Relaxed structures from a DFT study of interstitial O next to interstitial O in SiO2 (P3221)

They can include metastable forms, forms that only their symmetry keeps from distorting, and reference structures, such as a clean host or a free molecule. Many lattices were held, and may come from another functional. Learned potentials proposed many of the starting structures, and made any amorphous part.

A supercell with the defect (98 O and 48 Si atoms, charge +1, net moment 1 μB), relaxed in HSE06:
146
Lattice="-12.2981 4.2602 0 -2.4596 -12.7805 0 7.3788 4.2602 10.8321" pbc="T T T"
Si -8.548 -6.235 0.031
Si -13.411 -6.179 0.109
Si -11.101 -2.067 0.115
O -4.641 -10.447 0.466
O -7.082 -5.988 0.643
O -4.591 -1.74 0.596
O -12.044 2.57 0.571
O -2.204 -5.968 0.685
O -9.636 -1.816 0.727
O -7.132 2.464 0.682
O -11.997 -5.915 0.834
O -9.617 1.596 0.946
O -2.163 -2.493 1.137
O -7.077 -2.361 1.072
O -4.647 1.724 1.108
O -2.178 -10.933 1.225
O -9.524 -6.719 1.223
O -4.635 -6.73 1.155
O -12.094 -2.594 1.286
Si -3.706 -10.819 1.714
Si -11.016 1.956 1.657
Si -6.091 -6.504 1.804
Si -3.622 -2.261 1.775
Si -8.498 -2.221 1.786
Si -6.081 1.973 1.798
Si -1.264 -6.518 1.858
Si -10.936 -6.431 1.93
O 0.659 -3.636 2.321
O -6.587 -7.902 2.425
O -8.835 -3.659 2.437
O -4.159 -3.641 2.414
O -1.68 0.589 2.425
O -1.886 -7.883 2.524
O -6.57 0.597 2.471
O -11.465 -7.792 2.588
O -3.877 -9.606 2.788
O -10.765 3.03 2.824
O -5.982 3.102 2.943
O -6.018 -5.402 2.98
O -1.108 -5.437 3.049
O -3.56 -1.162 2.953
O -8.455 -1.136 2.976
O -10.762 -5.288 3.085
Si -2.924 -8.597 3.561
Si -7.505 -8.543 3.585
Si -5.068 -4.258 3.597
Si -0.155 -4.235 3.57
Si -7.507 -0.009 3.631
Si -2.619 -0.025 3.59
Si -9.959 4.176 3.591
Si -9.683 -4.227 3.662
O -0.113 -7.799 3.998
O -8.433 -7.405 4.241
O 1.229 0.895 4.231
O -3.544 1.123 4.229
O -5.988 -3.124 4.271
O -1.084 -3.142 4.286
O -8.458 1.115 4.275
O -3.691 -7.46 4.378
O -10.447 -2.975 4.404
O -2.042 -9.485 4.622
O 0.922 -4.796 4.648
O -4.118 -4.895 4.738
O -8.777 -4.881 4.798
O -6.584 -0.632 4.795
O -1.685 -0.637 4.755
O -9.052 3.598 4.785
O -4.121 3.62 4.752
O -0.571 -8.065 5.031
Si -8.481 -6.332 5.436
Si -6.051 -2.008 5.435
Si -1.162 -2.001 5.428
Si 1.119 2.008 5.366
Si -8.531 2.226 5.441
Si -3.623 2.233 5.395
Si -3.637 -6.246 5.456
Si 1.524 -6.027 5.466
O 2.578 2.41 5.94
O -2.12 -6.023 5.977
O 0.304 -1.751 6.046
O -4.597 -1.76 6.072
O -7.079 2.469 6.083
O -2.173 2.49 6.05
O -7.085 -6.205 6.202
O -9.422 -1.447 6.237
O -7.201 6.026 6.439
O 0.388 -6.57 6.504
O -7.053 -2.513 6.601
O -2.149 -2.481 6.612
O 2.752 -2.509 6.602
O 0.204 1.561 6.592
O -4.616 1.724 6.554
O -4.564 -6.651 6.704
Si 3.654 1.991 7.097
Si -1.106 -6.428 7.169
Si -3.613 -2.256 7.25
Si 1.293 -2.24 7.223
Si -6.052 1.989 7.227
Si -1.212 1.987 7.241
Si -8.458 -2.203 7.312
Si -6.029 -6.524 7.369
O -1.549 -7.868 7.741
O 3.173 -7.843 7.801
O 3.196 0.624 7.805
O -4.143 -3.636 7.889
O 0.76 -3.614 7.871
O -6.553 0.623 7.917
O -1.8 0.686 7.956
O -3.956 4.864 8.079
O 3.738 3.169 8.191
O -1.115 -5.339 8.342
O -5.949 3.144 8.344
O -0.995 3.176 8.299
O -3.581 -1.157 8.429
O 1.342 -1.125 8.385
O -6.047 -5.327 8.454
O 3.984 -5.468 8.56
Si 2.215 -8.519 8.916
Si -0.043 4.317 8.912
Si -0.175 -4.221 9.034
Si 2.289 0.022 8.996
Si -5.065 -4.21 9.085
Si -7.448 0.027 9.116
Si -2.693 0.001 9.101
Si -5.048 4.24 9.094
O 1.232 -7.406 9.548
O -0.966 5.483 9.52
O 1.373 1.182 9.628
O -6.026 5.396 9.638
O -1.111 -3.102 9.708
O 3.862 -3.1 9.693
O -5.922 -3.031 9.775
O -3.667 1.089 9.776
O 5.581 3.61 10.082
O 0.885 3.717 10.083
O -4.126 -4.865 10.22
O 0.75 -4.898 10.164
O -1.716 -0.602 10.231
O 3.236 -0.592 10.151
O -6.506 -0.512 10.31
O -4.267 3.575 10.338
Si 1.236 -6.32 10.741
Si 3.737 -1.962 10.825
Si 1.341 2.33 10.759
Si 6.174 2.278 10.773
Si -1.153 6.491 10.764
